Relaxed structures from a DFT study of these cases:
- an O vacancy with added F near the interface of amorphous Al2O3 on amorphous InGaZnO4
- an O vacancy near the interface of amorphous Al2O3 on amorphous InGaZnO4

They can include metastable forms and reference structures, such as a clean host or a free molecule. Learned potentials proposed many of the starting structures, and made any amorphous part.

A periodic cell (Al52FGa20In20O157Zn20, charge +1), relaxed in r2SCAN:
270
Lattice="11 0 0 0 11 0 0 0 25.6374" pbc="T T T"
O 7.623 9.478 0.211
O 0.298 9.945 0.286
In 2.587 3.981 0.492
Ga 8.092 3.586 0.642
O 5.729 7.248 0.632
Zn 6.905 0.192 0.677
Zn 3.583 0.531 0.706
Ga 5.773 5.402 0.996
O 9.059 5.152 1.146
In 3.597 7.536 1.097
O 1.413 7.71 1.133
In 9.429 9.095 1.142
O 6.09 3.224 1.15
O 3.915 5.405 1.241
In 10.981 6.12 1.167
O 3.177 2.245 1.607
O 3.371 9.774 1.566
Zn 10.933 2.916 1.665
O 0.455 0.994 1.792
O 9.059 2.496 1.76
Zn 1.504 9.648 1.875
O 5.706 0.306 2.221
O 0.99 4.449 2.15
O 9.694 7.477 2.539
Ga 5.816 2.091 2.567
O 8.85 10.54 2.592
O 6.452 5.559 2.813
Zn 8.498 5.771 2.987
O 4.369 7.691 3.094
Ga 10.431 0.307 3.152
Ga 2.879 2.02 3.4
O 0.441 9.696 3.511
In 4.354 9.88 3.454
Zn 8.87 2.781 3.676
O 1.139 6.694 3.679
O 7.147 1.984 3.849
O 4.629 2.687 3.866
Zn 5.059 4.697 3.962
Ga 1.392 4.849 3.957
Ga 10.803 7.928 3.975
O 2.94 0.334 4.069
O 1.655 2.974 4.33
O 9.364 4.504 4.282
Zn 2.953 7.104 4.306
In 6.109 7.336 4.304
In 7.539 10.905 4.332
O 6.133 9.411 4.392
O 3.257 5.161 4.54
O 10.116 1.407 4.588
O 7.989 6.894 5.026
Zn 1.676 10.166 5.019
O 3.055 8.834 5.131
Ga 5.75 2.386 5.508
O 6.223 4.195 5.506
Zn 0.137 2.88 5.654
O 8.864 10.083 5.72
O 10.721 8.06 5.765
O 0.871 4.859 5.861
In 8.299 4.981 5.987
O 6.672 0.91 6.056
O 5.104 6.8 6.107
In 2.81 4.002 6.343
O 4.15 2.287 6.547
Zn 0.338 6.474 6.737
In 8.761 8.208 6.698
O 0.947 10.699 6.737
In 9.888 0.489 6.829
In 3.957 8.277 6.956
Zn 2.762 0.88 7.097
O 9.728 2.61 7.082
O 1.504 2.496 7.159
O 4.211 10.368 7.348
Zn 5.656 5.373 7.379
O 9.454 6.228 7.396
O 1.837 7.598 7.583
O 7.422 4.429 7.809
O 7.029 8.773 7.811
Ga 0.881 9.195 7.846
In 6.413 10.81 7.777
O 3.996 4.48 7.999
O 8.439 0.393 8.404
In 8.056 2.556 8.54
Ga 4.38 2.694 8.525
O 10.167 8.889 8.459
O 6.042 1.88 8.65
In 0.246 3.06 8.77
Zn 8.534 5.52 9.034
O 3.314 1.153 9.095
O 4.218 8.288 9.079
Ga 3.878 10.181 9.248
O 10.921 1.044 9.33
O 5.926 6.077 9.282
O 1.963 9.713 9.329
O 9.456 3.837 9.649
Zn 2.26 7.55 9.57
In 6.319 8.12 9.669
O 5.665 10.399 9.908
Zn 1.613 0.505 10.001
O 1.671 3.897 10.004
Ga 9.991 7.926 10.059
O 8.318 7.078 10.215
Ga 4.688 5.256 10.341
In 9.364 0.199 10.411
O 4.513 3.389 10.377
O 0.478 6.923 10.37
Zn 5.996 1.376 10.571
O 7.928 1.724 10.662
O 3.185 6.361 10.771
Ga 2.85 2.987 11.178
O 9.741 9.354 11.258
O 2.123 1.37 11.615
In 1.197 5.325 11.595
In 9.149 3.037 11.698
O 3.4 9.336 11.79
O 5.41 5.896 12.024
Zn 7.49 6.349 11.965
Ga 4.213 7.482 11.966
O 5.908 8.434 11.976
O 5.165 1.215 12.271
O 10.974 3.642 12.28
Zn 5.047 10.304 12.292
O 10.067 0.997 12.45
O 8.1 4.636 12.452
O 2.799 4.176 12.559
Ga 0.867 1.237 12.924
Ga 9.794 8.921 13.057
O 8.297 7.762 13.239
Ga 2.285 9.121 13.273
Zn 4.337 4.848 13.418
O 0.537 8.275 13.382
O 3.233 7.359 13.493
O 0.556 5.608 13.618
Ga 5.935 2.005 13.696
O 7.801 2.187 13.753
Ga 6.678 8.441 13.788
O 1.477 10.743 13.839
O 5.862 3.81 14.023
Al 0.042 3.99 14.077
Al 7.716 4.077 14.077
O 6.257 10.197 14.061
O 0.761 2.362 14.339
O 9.495 9.985 14.526
Al 0.635 6.988 14.612
In 9.315 1.098 14.761
O 9.399 3.823 14.85
O 7.428 5.585 15.064
O 3.066 9.243 15.088
O 5.713 7.609 15.234
O 4.097 5.692 15.319
Al 3.608 7.514 15.306
O 5.325 1.446 15.392
O 10.186 7.262 15.563
Al 1.877 10.444 15.584
O 1.946 6.775 15.726
Al 6.188 10.924 15.671
O 3.035 3.375 15.775
Al 5.786 5.702 15.837
O 0.657 4.249 15.986
Al 2.431 5.04 16.041
Al 8.64 6.501 16.021
Al 9.795 9.001 15.991
Al 1.362 2.5 16.055
O 7.837 0.311 16.218
O 2.196 0.98 16.29
O 8.166 8.257 16.339
Al 4.566 2.758 16.395
O 0.418 9.683 16.369
O 10.486 1.879 16.512
Al 9.772 3.582 16.663
O 5.698 4.109 16.787
O 5.518 9.752 16.798
Al 6.493 8.215 16.933
O 8.042 2.839 17.227
O 8.923 5.176 17.197
O 3.925 7.668 17.268
O 6.621 6.383 17.391
Al 7.244 4.355 17.622
O 2.694 10.172 17.722
Al 7.881 1.176 17.762
O 2.492 5.211 17.814
Al 4.152 9.315 17.82
O 4.241 1.931 17.914
O 1.516 2.596 18.035
Al 2.588 1.049 18.127
Al 0.95 9.597 18.084
Al 2.702 6.876 18.311
O 10.309 3.545 18.483
O 6.457 0.565 18.632
Al 10.86 1.815 18.617
O 1.355 7.963 18.588
O 10.181 9.119 18.618
Al 1.169 4.312 18.659
O 6.729 8.497 18.712
O 0.839 0.236 18.826
O 9.29 0.862 18.777
O 0.137 5.766 18.932
Al 9.464 5.072 19.176
Al 7.198 6.791 19.159
O 7.47 4.73 19.342
O 8.935 6.835 19.343
Al 10.678 7.462 19.31
Al 5.069 1.534 19.448
O 4.524 9.349 19.61
Al 9.466 10.35 19.671
Al 6.356 9.979 19.752
O 3.263 0.905 19.902
O 3.472 6.735 19.909
O 1.963 4.238 20.323
O 5.969 6.395 20.387
O 0.448 1.978 20.455
O 5.928 2.81 20.465
O 7.96 10.198 20.489
Al 0.99 0.25 20.703
Al 4.836 7.772 20.703
O 5.503 0.344 20.842
Al 6.152 4.637 20.822
O 9.805 4.672 20.922
O 2.035 9.752 20.87
Al 3.724 10.474 20.927
Al 2.951 5.514 21.064
O 0.01 7.489 21.066
O 10.441 10.454 21.088
O 6.172 8.791 21.441
Al 1.364 3.034 21.475
O 4.401 4.672 21.712
Al 6.521 1.581 21.783
Al 1.607 8.18 21.78
Al 10.986 5.782 21.872
Al 8.861 3.745 22.049
O 3.612 8.198 21.999
O 8.267 2.059 22.091
O 1.786 6.319 22.131
Al 7.556 9.637 22.105
O 7.339 4.7 22.237
O 1.032 0.517 22.528
O 2.744 2.5 22.535
O 0.523 4.062 22.623
O 3.842 10.911 22.76
Al 4.195 3.429 22.949
Al 10.617 10.329 22.862
O 6.909 0.077 22.988
O 9.051 9.216 22.965
O 5.649 2.42 23.112
O 9.637 6.046 23.169
Al 2.488 0.896 23.327
O 0.692 8.865 23.301
Al 4.111 7.974 23.639
Al 7.77 5.532 23.748
F 4.953 6.503 23.727
Al 5.317 10.796 23.734
Al 8.723 1.699 23.837
Al 9.392 7.689 23.76
O 9.301 3.5 23.864
O 10.018 0.535 24.188
O 7.675 7.247 24.158
O 5.375 9.101 24.237
Al 0.042 3.918 24.288
O 4.149 3.511 24.721
O 2.816 8.1 24.766
O 2.155 0.61 24.993
Al 5.744 2.586 24.981
O 6.936 4.699 25.107
Al 1.047 8.439 25.056
O 5.199 0.808 25.189
O 7.549 1.938 25.155
O 0.97 5.128 25.179
Al 6.608 8.222 25.164
O 10.28 7.712 25.283
O 0.44 2.581 25.355
Al 0.445 0.766 25.549

A periodic cell (Al52FGa20In20O157Zn20, charge +1), relaxed in r2SCAN:
270
Lattice="11 0 0 0 11 0 0 0 25.6374" pbc="T T T"
O 7.61 9.511 0.232
Ga 8.357 3.749 0.298
O 0.272 9.935 0.25
In 2.585 3.987 0.484
O 5.691 7.223 0.516
Zn 3.548 0.578 0.721
Zn 6.968 0.251 0.77
In 3.614 7.591 1.028
O 8.972 5.347 1.064
Ga 5.707 5.364 1.095
O 1.434 7.716 1.064
In 9.424 9.094 1.084
O 5.868 3.297 1.243
O 3.849 5.455 1.232
In 10.969 6.154 1.153
O 3.092 2.258 1.64
O 9.117 2.672 1.608
O 3.358 9.846 1.612
O 0.417 0.976 1.748
Zn 0.025 2.9 1.659
Zn 1.484 9.65 1.845
O 0.955 4.496 2.16
O 5.829 0.318 2.389
O 9.669 7.536 2.531
O 8.796 10.62 2.47
Ga 5.833 2.148 2.62
O 6.405 5.621 2.857
Zn 8.462 5.822 2.948
Ga 10.379 0.31 3.103
O 4.345 7.726 3.053
Ga 2.857 2.055 3.445
Zn 8.894 2.889 3.519
O 0.406 9.726 3.484
In 4.288 9.902 3.513
O 1.085 6.739 3.664
O 7.205 2.103 3.841
O 4.609 2.704 3.91
Zn 5.022 4.723 4.003
Ga 1.355 4.897 3.964
Ga 10.753 7.975 3.981
O 2.899 0.379 4.138
O 9.365 4.58 4.247
Zn 2.914 7.134 4.232
In 7.404 10.945 4.179
O 1.621 3.029 4.34
In 6.056 7.358 4.322
O 10.121 1.475 4.497
O 3.223 5.202 4.547
O 6.043 9.417 4.483
O 7.949 6.917 5.021
Zn 1.611 10.195 5.034
O 2.978 8.843 5.108
Ga 5.71 2.443 5.542
O 6.194 4.243 5.532
O 8.796 10.082 5.508
Zn 0.133 2.973 5.667
O 10.672 8.127 5.773
O 0.863 4.936 5.881
O 6.581 0.91 5.96
In 8.302 5.005 5.973
O 5.052 6.83 6.122
In 2.794 4.08 6.392
In 9.791 0.567 6.526
O 4.128 2.35 6.593
In 8.693 8.256 6.629
O 0.847 10.758 6.729
Zn 0.3 6.545 6.757
In 3.872 8.301 6.94
O 9.714 2.658 7.022
Zn 2.725 0.944 7.109
O 1.488 2.552 7.173
O 4.136 10.404 7.31
Zn 5.657 5.412 7.386
O 9.422 6.304 7.401
O 1.753 7.692 7.61
In 6.348 10.83 7.686
O 7.431 4.45 7.796
O 7.035 8.819 7.805
Ga 0.815 9.302 7.901
O 4 4.529 8.037
O 8.428 0.427 8.162
In 8.073 2.568 8.518
O 6.061 1.894 8.644
Ga 4.393 2.726 8.562
O 10.111 9.037 8.599
In 0.238 3.06 8.805
Zn 8.538 5.524 9.037
O 4.19 8.328 9.049
O 3.311 1.179 9.113
Ga 3.863 10.224 9.221
O 5.929 6.116 9.274
O 1.945 9.767 9.352
O 10.936 1.105 9.49
Zn 2.253 7.602 9.585
O 9.433 3.816 9.652
In 6.301 8.152 9.663
O 5.681 10.403 9.82
O 1.691 3.899 10.008
In 9.339 10.953 10.028
Zn 1.629 0.527 10.105
Ga 9.987 7.905 10.125
O 8.317 7.074 10.23
Ga 4.69 5.286 10.334
O 4.532 3.419 10.386
O 0.486 6.922 10.372
Zn 6.087 1.29 10.556
O 8.041 1.531 10.59
O 3.199 6.403 10.764
Ga 2.874 3.004 11.196
O 9.758 9.37 11.295
In 1.202 5.324 11.599
O 2.169 1.395 11.692
In 9.182 2.86 11.724
O 3.392 9.352 11.812
O 5.437 5.921 12.016
Zn 7.53 6.278 11.965
Ga 4.227 7.503 11.968
O 5.903 8.477 11.952
O 5.204 1.221 12.239
O 10.963 3.659 12.255
O 8.118 4.536 12.405
Zn 5.013 10.322 12.364
O 2.831 4.227 12.542
O 10.1 1.052 12.736
Ga 0.921 1.262 13.021
Ga 9.799 8.938 13.097
O 8.31 7.743 13.219
Ga 2.293 9.111 13.302
Zn 4.353 4.889 13.422
O 0.549 8.27 13.407
O 3.262 7.355 13.503
O 0.591 5.6 13.644
Ga 5.919 2.032 13.686
O 7.775 2.175 13.766
Ga 6.694 8.428 13.761
O 1.522 10.742 13.883
O 5.868 3.836 14.029
Al 0.061 3.981 14.044
Al 7.748 4.05 14.059
O 6.252 10.18 14.055
O 0.971 2.491 14.344
Al 0.659 6.979 14.639
O 9.493 9.932 14.597
In 9.304 1.063 14.774
O 9.442 3.789 14.843
O 7.475 5.565 15.05
O 3.116 9.234 15.108
O 5.746 7.599 15.225
O 4.127 5.692 15.341
Al 3.647 7.504 15.318
O 5.314 1.439 15.375
O 10.221 7.23 15.609
Al 1.932 10.437 15.612
O 1.98 6.774 15.746
Al 6.184 10.919 15.655
O 3.072 3.392 15.836
Al 5.828 5.678 15.821
Al 8.664 6.479 16.041
Al 1.413 2.511 16.081
O 0.672 4.255 16.107
Al 2.457 5.046 16.084
Al 9.838 8.966 16.057
O 7.819 0.304 16.226
O 2.244 0.978 16.309
Al 4.6 2.753 16.408
O 8.2 8.229 16.367
O 0.48 9.653 16.372
O 10.536 1.859 16.492
Al 9.835 3.57 16.664
O 5.744 4.092 16.782
O 5.549 9.746 16.802
Al 6.524 8.205 16.929
O 8.075 2.803 17.248
O 8.941 5.14 17.203
O 3.969 7.654 17.299
O 6.645 6.375 17.379
Al 7.284 4.321 17.616
O 2.743 10.162 17.742
Al 7.891 1.146 17.775
Al 4.198 9.301 17.832
O 4.295 1.921 17.928
O 2.537 5.205 17.862
Al 2.633 1.04 18.134
O 1.548 2.563 18.068
Al 0.998 9.57 18.081
Al 2.754 6.864 18.351
O 10.326 3.505 18.505
Al 10.879 1.776 18.617
Al 1.175 4.289 18.639
O 1.391 7.939 18.593
O 10.194 9.079 18.558
O 6.485 0.534 18.691
O 6.757 8.49 18.72
O 0.86 0.192 18.836
O 9.313 0.804 18.76
O 0.144 5.731 18.934
Al 7.214 6.776 19.142
Al 9.473 5.03 19.212
O 7.464 4.726 19.339
O 8.951 6.814 19.329
Al 10.697 7.427 19.273
Al 5.102 1.506 19.469
O 4.566 9.328 19.63
Al 9.479 10.288 19.646
Al 6.388 9.948 19.791
O 3.339 0.888 19.9
O 3.493 6.718 19.968
O 1.936 4.204 20.344
O 5.981 6.39 20.384
O 0.443 1.908 20.451
O 5.979 2.797 20.457
O 7.991 10.175 20.513
Al 0.955 0.195 20.713
Al 6.181 4.624 20.777
Al 4.864 7.749 20.769
O 5.541 0.33 20.933
O 2.06 9.753 20.857
Al 3.745 10.441 20.884
O 9.77 4.698 20.952
O 0.069 7.48 21.012
Al 2.97 5.452 21.077
O 10.432 10.365 21.086
Al 1.316 2.98 21.468
O 6.204 8.789 21.488
Al 6.66 1.652 21.732
O 4.41 4.559 21.7
Al 1.629 8.139 21.745
Al 0.049 5.773 21.803
O 3.616 8.243 22.001
O 1.816 6.278 22.125
Al 7.613 9.618 22.143
O 8.261 2.384 22.22
O 7.179 4.834 22.321
Al 8.881 4.186 22.4
O 0.996 0.446 22.538
O 2.72 2.379 22.487
O 0.481 3.973 22.633
Al 4.171 3.279 22.899
Al 10.598 10.238 22.872
O 3.839 10.743 22.895
O 7.175 0.189 23
O 9.073 9.073 22.995
O 5.526 2.105 23.099
O 9.784 5.933 23.098
Al 2.441 0.825 23.334
O 0.77 8.852 23.262
F 5.122 6.491 23.506
Al 3.946 8.908 23.553
Al 5.492 0.194 23.721
Al 6.639 5.765 23.719
Al 8.643 1.653 23.826
Al 9.297 7.465 23.765
O 9.993 0.532 24.181
O 9.322 3.536 24.186
O 7.569 7.208 24.152
O 5.504 9.382 24.214
Al 0.107 3.932 24.322
O 4.127 3.505 24.649
O 2.868 8.382 24.777
O 2.148 0.541 24.993
Al 1.038 8.454 25.016
Al 5.733 2.719 25.144
O 6.673 4.619 25.087
Al 6.574 8.316 25.147
O 7.498 2.002 25.177
O 1.008 5.161 25.188
O 10.269 7.685 25.233
O 5.22 0.906 25.333
O 0.598 2.586 25.344
Al 0.428 0.763 25.519

A periodic cell (Al52FGa20In20O157Zn20, charge +1), relaxed in HSE06:
270
Lattice="11 0 0 0 11 0 0 0 25.6374" pbc="T T T"
O 0.269 9.894 0.207
Ga 8.316 3.712 0.311
O 7.589 9.472 0.259
In 2.561 3.935 0.478
O 5.633 7.142 0.496
Zn 6.935 0.248 0.689
Zn 3.556 0.538 0.684
Ga 5.664 5.281 1.087
O 8.94 5.312 1.059
In 10.931 6.111 1.145
In 3.543 7.5 1.097
O 1.375 7.696 1.093
In 9.431 9.073 1.071
O 5.848 3.233 1.17
O 3.813 5.384 1.27
O 3.068 2.213 1.629
O 9.102 2.658 1.616
Zn 0.009 2.859 1.627
O 3.344 9.78 1.565
O 0.4 0.928 1.714
Zn 1.463 9.658 1.812
O 0.912 4.467 2.173
O 5.781 0.296 2.303
O 9.665 7.507 2.512
O 8.807 10.565 2.477
Ga 5.806 2.111 2.572
O 6.368 5.584 2.841
Zn 8.429 5.788 2.935
Ga 10.376 0.282 3.087
O 4.314 7.689 3.065
Ga 2.848 2.023 3.433
Zn 8.864 2.848 3.529
O 0.41 9.706 3.474
In 4.272 9.875 3.457
O 1.095 6.713 3.684
O 7.176 2.035 3.795
O 4.603 2.665 3.883
Ga 10.762 7.952 3.945
Zn 5.009 4.678 4
Ga 1.362 4.87 3.959
O 2.89 0.335 4.085
In 7.393 10.912 4.146
O 1.633 3.003 4.348
O 9.297 4.55 4.251
Zn 2.907 7.106 4.287
In 6.021 7.338 4.311
O 6.037 9.392 4.379
O 10.123 1.448 4.478
O 3.219 5.171 4.564
O 7.897 6.9 5.009
Zn 1.613 10.17 5.028
O 2.99 8.832 5.115
Ga 5.686 2.403 5.521
O 6.184 4.196 5.519
O 8.758 10.073 5.506
Zn 0.134 2.966 5.679
O 10.631 8.105 5.732
O 6.558 0.873 5.933
O 0.862 4.92 5.875
In 8.256 5.005 5.959
O 5.041 6.842 6.124
In 2.784 4.049 6.388
In 9.78 0.545 6.49
O 4.121 2.327 6.588
In 8.663 8.233 6.578
Zn 0.286 6.548 6.727
O 0.831 10.742 6.719
In 3.865 8.31 6.942
O 9.72 2.609 7.017
Zn 2.724 0.949 7.137
O 1.482 2.549 7.192
O 4.144 10.405 7.3
Zn 5.636 5.412 7.396
O 9.398 6.31 7.368
O 1.736 7.712 7.61
In 6.37 10.823 7.672
O 7.426 4.447 7.783
O 7.056 8.817 7.802
Ga 0.824 9.324 7.928
O 3.995 4.504 8.002
O 8.44 0.427 8.142
In 8.084 2.562 8.493
O 6.083 1.895 8.644
Ga 4.416 2.729 8.561
O 10.134 9.066 8.648
In 0.246 3.029 8.831
Zn 8.555 5.52 9.013
O 4.198 8.341 9.032
O 3.334 1.182 9.129
Ga 3.888 10.237 9.195
O 5.917 6.125 9.285
O 1.976 9.784 9.358
O 10.97 1.097 9.55
O 9.427 3.789 9.62
Zn 2.263 7.619 9.584
In 6.297 8.152 9.648
O 5.704 10.391 9.781
O 1.688 3.912 10.001
In 9.37 10.923 9.975
Zn 1.666 0.517 10.173
O 8.333 7.063 10.225
Ga 9.99 7.913 10.152
O 4.53 3.446 10.371
Ga 4.706 5.304 10.38
O 0.498 6.945 10.397
Zn 6.136 1.244 10.552
O 8.088 1.489 10.585
O 3.222 6.443 10.772
Ga 2.877 3.03 11.179
O 9.751 9.381 11.314
In 1.236 5.358 11.592
O 2.178 1.44 11.738
In 9.171 2.845 11.715
O 3.381 9.376 11.87
O 5.446 5.944 12.037
Zn 7.542 6.271 11.97
Ga 4.226 7.532 11.996
O 5.893 8.496 11.956
O 5.27 1.223 12.245
O 10.927 3.736 12.17
O 8.121 4.519 12.409
Zn 4.996 10.34 12.426
O 2.855 4.273 12.501
O 10.147 1.151 12.822
Ga 0.969 1.309 13.107
Ga 9.793 8.922 13.109
O 8.296 7.746 13.214
Ga 2.28 9.124 13.349
Zn 4.357 4.904 13.444
O 0.547 8.27 13.438
O 3.264 7.362 13.528
Ga 5.947 2.046 13.703
O 0.635 5.593 13.674
O 7.798 2.201 13.815
Ga 6.688 8.434 13.766
Al -0.001 4 13.918
O 1.523 10.768 13.937
O 5.877 3.846 14.029
Al 7.76 4.067 14.075
O 6.249 10.183 14.08
O 1.015 2.636 14.351
O 9.481 9.924 14.594
Al 0.662 6.973 14.668
In 9.302 1.049 14.798
O 9.479 3.886 14.85
O 7.469 5.577 15.059
O 3.098 9.235 15.126
O 5.745 7.61 15.228
Al 3.649 7.511 15.336
O 5.321 1.449 15.379
O 4.134 5.702 15.358
O 10.208 7.229 15.611
Al 1.935 10.443 15.673
Al 6.189 10.93 15.676
Al 5.832 5.683 15.837
O 1.983 6.769 15.774
O 3.071 3.405 15.862
Al 1.389 2.538 16.114
Al 2.487 5.056 16.127
Al 8.652 6.478 16.063
Al 9.826 8.964 16.055
O 7.827 0.298 16.233
O 2.228 1.009 16.317
O 10.521 1.879 16.413
Al 4.597 2.756 16.418
O 0.703 4.268 16.395
O 8.193 8.229 16.382
O 0.455 9.664 16.387
Al 9.841 3.574 16.677
O 5.746 4.093 16.785
O 5.54 9.758 16.808
Al 6.508 8.21 16.933
O 8.077 2.802 17.23
O 8.924 5.137 17.218
O 3.968 7.682 17.296
O 6.64 6.385 17.378
Al 7.283 4.309 17.62
O 2.716 10.172 17.706
Al 7.912 1.152 17.774
Al 4.185 9.328 17.837
O 4.293 1.92 17.929
O 2.595 5.223 17.892
O 1.524 2.532 18.115
Al 0.969 9.576 18.094
Al 2.629 1.051 18.15
Al 2.741 6.893 18.33
O 10.286 3.482 18.53
Al 1.124 4.318 18.489
O 1.375 7.95 18.585
O 10.181 9.077 18.568
O 6.495 0.549 18.661
Al 10.891 1.789 18.722
O 6.72 8.487 18.725
O 9.329 0.808 18.764
O 0.851 0.176 18.88
O 0.106 5.746 18.872
Al 7.2 6.775 19.141
Al 9.458 5.036 19.203
O 7.441 4.729 19.336
O 8.931 6.818 19.341
Al 10.682 7.426 19.27
Al 5.111 1.514 19.465
O 4.551 9.364 19.631
Al 9.491 10.293 19.656
Al 6.386 9.979 19.772
O 3.342 0.889 19.893
O 3.474 6.756 19.939
O 1.866 4.246 20.302
O 5.958 6.394 20.373
O 0.433 1.883 20.506
O 5.949 2.816 20.466
O 7.993 10.161 20.497
Al 0.967 0.168 20.75
Al 4.85 7.779 20.693
Al 6.153 4.628 20.767
O 5.573 0.359 20.888
O 9.759 4.701 20.938
O 2.087 9.739 20.885
Al 3.762 10.486 20.935
Al 2.932 5.47 21.013
O 0.085 7.463 21.001
O 10.434 10.343 21.103
Al 1.304 3.022 21.442
O 6.186 8.786 21.478
O 4.37 4.619 21.694
Al 6.597 1.67 21.794
Al 0.045 5.767 21.792
Al 1.642 8.141 21.758
O 3.637 8.176 22.008
O 1.817 6.271 22.128
Al 7.592 9.62 22.12
O 8.247 2.355 22.236
O 7.176 4.855 22.303
Al 8.879 4.179 22.378
O 2.679 2.426 22.482
O 0.996 0.409 22.566
O 0.44 3.981 22.622
O 3.869 10.894 22.768
Al 4.128 3.332 22.891
Al 10.598 10.215 22.885
O 7.03 0.122 23.003
O 9.043 9.072 22.995
O 5.584 2.342 23.12
O 9.76 5.932 23.077
Al 2.464 0.829 23.306
O 0.747 8.806 23.274
F 5.082 6.512 23.554
Al 4.128 8.09 23.637
Al 6.678 5.732 23.727
Al 9.288 7.464 23.745
Al 5.381 10.9 23.711
Al 8.679 1.7 23.846
O 9.977 0.521 24.178
O 9.309 3.529 24.187
O 7.555 7.187 24.162
O 5.408 9.159 24.232
Al 0.097 3.911 24.312
O 4.065 3.508 24.654
O 2.843 8.028 24.759
O 2.155 0.526 24.969
Al 5.704 2.654 25.019
Al 1.026 8.368 25.007
O 6.653 4.607 25.075
O 5.201 0.822 25.222
O 7.499 1.973 25.173
O 0.983 5.121 25.207
O 10.24 7.649 25.228
Al 6.583 8.254 25.218
O 0.58 2.557 25.323
Al 0.436 0.729 25.48
